Relaxed structures from a DFT study of interstitial F in amorphous In-Ga-Zn oxide (In:Ga:Zn = 2:2:1)

They can include metastable forms and reference structures, such as a clean host or a free molecule. Learned potentials proposed many of the starting structures, and made any amorphous part.

A periodic cell (FGa28In28O98Zn14, charge -1), relaxed in r2SCAN:
169
Lattice="13.0712 0 0 0 13.0712 0 0 0 13.0712" pbc="T T T"
O 12.726 6.27 0.114
O 7.282 12.661 0.111
O 1.236 3.908 0.271
Ga 1.509 5.795 0.366
O 7.785 7.23 0.404
Ga 11.126 10.393 0.366
O 1.428 12.006 0.444
Ga 7.377 5.427 0.482
O 8.785 4.2 0.587
In 10.857 5.107 0.595
O 3.429 5.463 0.565
In 10.983 1.002 0.947
O 7.263 10.14 0.903
O 10.214 11.875 1.023
In 6.171 8.416 1.131
O 12.484 9.36 1.079
O 6.521 1.993 1.242
Ga 1.079 10.355 1.184
O 11.407 3.248 1.302
O 4.445 9.934 1.263
In 5.778 11.606 1.309
O 4.319 0.036 1.383
O 3.931 3.047 1.415
Ga 4.897 1.661 2.043
Zn 4.604 4.847 1.976
O 6.532 5.167 2.105
In 12.638 7.565 2.058
O 1.238 6.355 2.198
O 10.876 6.489 2.236
O 9.394 1.228 2.337
In 8.187 2.862 2.254
In 8.776 12.284 2.503
O 2.077 9.614 2.604
O 12.229 1.059 2.689
In 12.797 3.087 2.717
O 0.092 11.253 2.749
O 5.267 8.089 2.959
Ga 3.91 9.464 3.046
O 6.831 12.12 3.1
O 1.572 3.59 3.366
Ga 2.019 5.402 3.548
Ga 0.279 12.89 3.453
O 3.817 5.461 3.626
O 1.961 0.449 3.84
O 4.478 1.543 3.83
O 9.37 4.45 3.757
Ga 10.027 6.219 3.804
O 7.037 3.037 3.994
Ga 0.883 10.064 3.96
O 4.571 11.041 4.042
In 7.239 5.11 4.118
O 12.811 8.625 4.053
Zn 3.74 12.778 4.118
Zn 2.692 2.273 4.19
O 8.387 6.954 4.209
O 9.971 12.126 4.177
Zn 10.918 0.719 4.42
O 12.024 3.601 4.596
In 4.567 7.067 4.716
O 3.369 8.726 4.745
Ga 6.314 11.484 4.875
Zn 6.04 1.819 5.088
O 12.616 0.086 5.164
Ga 10.274 3.568 5.174
O 1.365 5.644 5.216
O 11.068 6.77 5.203
O 7.73 10.322 5.248
O 1.434 10.962 5.406
O 9.775 1.854 5.455
O 5.895 5.649 5.521
Ga 11.799 8.449 5.553
Zn 0.527 3.799 5.701
O 6.308 0.047 5.809
In 8.513 8.294 5.8
O 10.293 9.437 5.873
In 3.385 10.408 6.029
In 9.397 11.352 5.964
In 1.37 0.043 6.123
O 1.939 2.369 6.088
O 3.421 12.666 6.186
O 6.549 8.087 6.457
O 4.968 2.514 6.65
O 9.981 4.553 6.695
O 5.407 10.816 6.722
O 4.026 6.936 6.987
In 2.013 5.974 7.088
In 11.343 6.088 7.201
Ga 5.84 6.536 7.195
O 12.486 7.917 7.238
O 0.025 4.829 7.309
Ga 3.27 2.727 7.378
In 9.563 1.575 7.525
Ga 6.351 9.549 7.601
O 9.328 12.556 7.607
In 5.014 12.934 7.569
Zn 6.127 3.596 7.674
O 9.216 7.17 7.729
O 2.664 9.729 7.81
O 11.632 2.001 7.879
O 7.979 2.912 7.869
O 2.841 4.333 8.139
O 8.095 9.918 8.149
O 6.694 5.388 8.249
O 1.01 12.97 8.172
In 8.776 4.983 8.409
Ga 12.567 0.71 8.804
O 3.512 1.543 8.789
In 3.549 8.17 8.835
In 12.431 3.703 8.909
O 1.878 6.908 8.896
Ga 12.519 8.741 8.905
Ga 9.086 8.549 9.011
O 5.576 8.588 8.959
Zn 8.121 11.739 9.034
O 6.569 13.03 9.136
O 11.005 5.325 9.178
O 4.077 11.914 9.24
O 10.743 9.221 9.343
O 0.113 10.37 9.282
In 2.088 11.053 9.32
Zn 7.309 1.753 9.494
O 5.791 3.14 9.593
O 9.356 1.668 9.733
Zn 2.019 0.982 9.808
O 0.341 2.042 9.896
In 2.446 5.215 10.082
F 4.341 6.428 10.118
O 11.681 12.838 10.054
Zn 11.405 10.861 10.21
O 8.374 4.648 10.429
Zn 4.28 2.276 10.487
O 0.465 4.624 10.494
O 12.895 7.875 10.542
O 8.18 8.19 10.613
O 2.828 9.255 10.585
O 9.316 11.74 10.647
Ga 5.343 12.074 10.578
Zn 6.288 8.825 10.736
Ga 10.084 0.333 10.772
Ga 6.623 4.183 10.829
O 6.69 10.777 10.78
O 1.676 12.478 10.896
In 11.987 6.033 11.053
O 3.656 3.99 11.276
Ga 1.429 8.267 11.377
In 9.393 3.161 11.524
O 5.121 0.726 11.551
O 7.343 2.491 11.576
O 11.323 3.928 11.73
O 2.122 6.605 11.801
In 0.14 2.842 11.912
O 2.469 1.785 12.063
O 10.22 6.452 12.141
O 12.105 11.098 12.051
O 4.317 11.332 12.091
Ga 0.248 12.46 12.1
O 6.116 5.226 12.225
Zn 4.377 6.31 12.164
Ga 9.059 7.817 12.212
O 9.811 1.252 12.329
O 5.074 8.254 12.277
In 8.215 10.989 12.28
Ga 3.71 9.62 12.467
Ga 6.622 1.196 12.633
O 12.638 0.988 12.688
O 9.721 9.481 12.66
In 3.14 12.983 12.681
Ga 3.02 3.428 12.942
O 1.921 9.204 12.951

A periodic cell (FGa28In28O98Zn14, charge -1), relaxed in HSE06:
169
Lattice="13.0712 0 0 0 13.0712 0 0 0 13.0712" pbc="T T T"
O 12.717 6.25 0.104
O 1.263 3.887 0.187
O 7.345 12.645 0.164
Ga 1.503 5.772 0.35
O 7.775 7.234 0.41
Ga 11.134 10.414 0.377
O 1.454 11.997 0.437
Ga 7.38 5.432 0.497
O 8.789 4.213 0.627
In 10.846 5.111 0.597
O 3.415 5.469 0.558
O 7.241 10.117 0.878
In 11.015 1.004 0.952
In 6.152 8.413 1.115
O 12.49 9.364 1.081
O 10.28 11.901 1.077
Ga 1.093 10.35 1.181
O 6.519 1.965 1.257
O 11.49 3.261 1.251
O 4.45 9.964 1.256
O 4.36 0.021 1.352
O 3.939 3.047 1.378
In 5.816 11.598 1.352
Ga 4.875 1.656 2.021
Zn 4.585 4.849 1.966
In 12.634 7.562 2.035
O 6.52 5.173 2.108
O 1.206 6.331 2.185
O 10.889 6.481 2.242
O 9.403 1.264 2.304
In 8.16 2.857 2.252
In 8.809 12.33 2.499
O 2.084 9.608 2.599
O 12.222 1.059 2.716
O 0.119 11.257 2.746
In 12.755 3.08 2.765
O 5.244 8.091 2.927
Ga 3.918 9.487 3.036
O 6.886 12.089 3.108
O 1.546 3.578 3.342
Ga 1.986 5.385 3.538
Ga 0.28 12.885 3.464
O 3.777 5.468 3.603
O 4.46 1.552 3.806
O 9.381 4.469 3.778
Ga 10.041 6.229 3.813
O 1.957 0.437 3.86
O 7.058 3.056 4.002
O 12.807 8.629 4.045
Ga 0.89 10.057 3.951
O 4.591 11.055 4.027
In 7.255 5.127 4.095
Zn 2.663 2.267 4.192
O 8.407 6.966 4.217
O 9.961 12.156 4.191
Zn 3.746 12.788 4.157
Zn 10.934 0.722 4.473
O 12.007 3.589 4.627
In 4.533 7.065 4.667
O 3.391 8.745 4.738
Ga 6.322 11.483 4.876
Zn 6.003 1.851 5.084
O 12.627 0.063 5.176
Ga 10.255 3.586 5.203
O 1.375 5.62 5.223
O 11.083 6.766 5.21
O 7.731 10.328 5.284
O 5.893 5.701 5.449
O 1.443 10.948 5.398
O 9.787 1.869 5.486
Ga 11.801 8.446 5.546
Zn 0.516 3.799 5.728
O 6.252 0.053 5.789
In 8.516 8.295 5.808
O 10.291 9.432 5.852
In 3.381 10.397 6.034
In 9.41 11.341 5.952
In 1.367 0.023 6.137
O 1.93 2.365 6.091
O 3.408 12.646 6.202
O 6.578 8.084 6.485
O 4.945 2.587 6.625
O 9.961 4.584 6.708
O 5.403 10.798 6.717
O 4.024 6.925 6.963
In 2.027 5.955 7.084
Ga 5.835 6.522 7.14
In 11.327 6.106 7.215
O 12.463 7.931 7.24
O 0.002 4.844 7.316
Ga 3.26 2.723 7.381
In 9.549 1.569 7.541
Ga 6.354 9.543 7.609
O 9.338 12.556 7.577
In 5.014 12.878 7.564
Zn 6.125 3.576 7.711
O 9.222 7.186 7.743
O 2.677 9.736 7.818
O 11.595 2.036 7.925
O 7.981 2.901 7.878
O 2.8 4.319 8.146
O 6.696 5.384 8.195
O 8.088 9.916 8.171
O 0.981 13.019 8.169
In 8.759 4.987 8.41
Ga 12.55 0.745 8.821
O 3.505 1.547 8.788
In 3.545 8.16 8.819
In 12.418 3.733 8.915
O 1.887 6.899 8.874
Ga 12.516 8.751 8.902
O 5.549 8.616 8.965
Ga 9.093 8.56 9.025
Zn 8.146 11.742 9.014
O 6.572 12.999 9.094
O 10.995 5.345 9.182
O 4.075 11.912 9.236
O 10.749 9.239 9.348
O 0.134 10.368 9.275
In 2.111 11.025 9.355
Zn 7.289 1.722 9.496
O 5.801 3.109 9.63
O 9.318 1.636 9.746
Zn 1.995 0.986 9.797
O 0.315 2.068 9.93
O 11.654 12.844 10.032
In 2.415 5.216 10.078
F 4.33 6.437 10.106
Zn 11.446 10.873 10.208
O 8.365 4.622 10.417
Zn 4.265 2.247 10.514
O 0.428 4.65 10.491
O 12.897 7.876 10.531
O 8.194 8.205 10.632
O 2.817 9.235 10.572
Ga 5.35 12.054 10.567
Zn 6.282 8.81 10.734
O 9.29 11.742 10.662
Ga 10.073 0.317 10.779
O 6.677 10.761 10.8
Ga 6.632 4.144 10.866
O 1.663 12.476 10.884
In 11.965 6.058 11.053
O 3.662 4.033 11.255
Ga 1.43 8.257 11.372
O 5.215 0.673 11.535
In 9.386 3.14 11.504
O 7.363 2.485 11.629
O 11.276 3.955 11.718
O 2.102 6.597 11.792
In 0.043 2.885 11.924
O 2.65 1.751 11.992
O 4.28 11.308 12.041
Zn 4.372 6.273 12.141
O 12.105 11.129 12.062
Ga 0.27 12.47 12.114
O 6.132 5.214 12.236
O 10.222 6.478 12.163
Ga 9.057 7.837 12.238
O 9.878 1.266 12.321
O 5.06 8.24 12.286
In 8.189 10.969 12.271
Ga 3.711 9.609 12.469
O 12.69 1.005 12.712
Ga 6.652 1.158 12.656
O 9.716 9.503 12.694
In 3.169 12.949 12.674
Ga 3.038 3.419 12.9
O 1.923 9.204 12.939
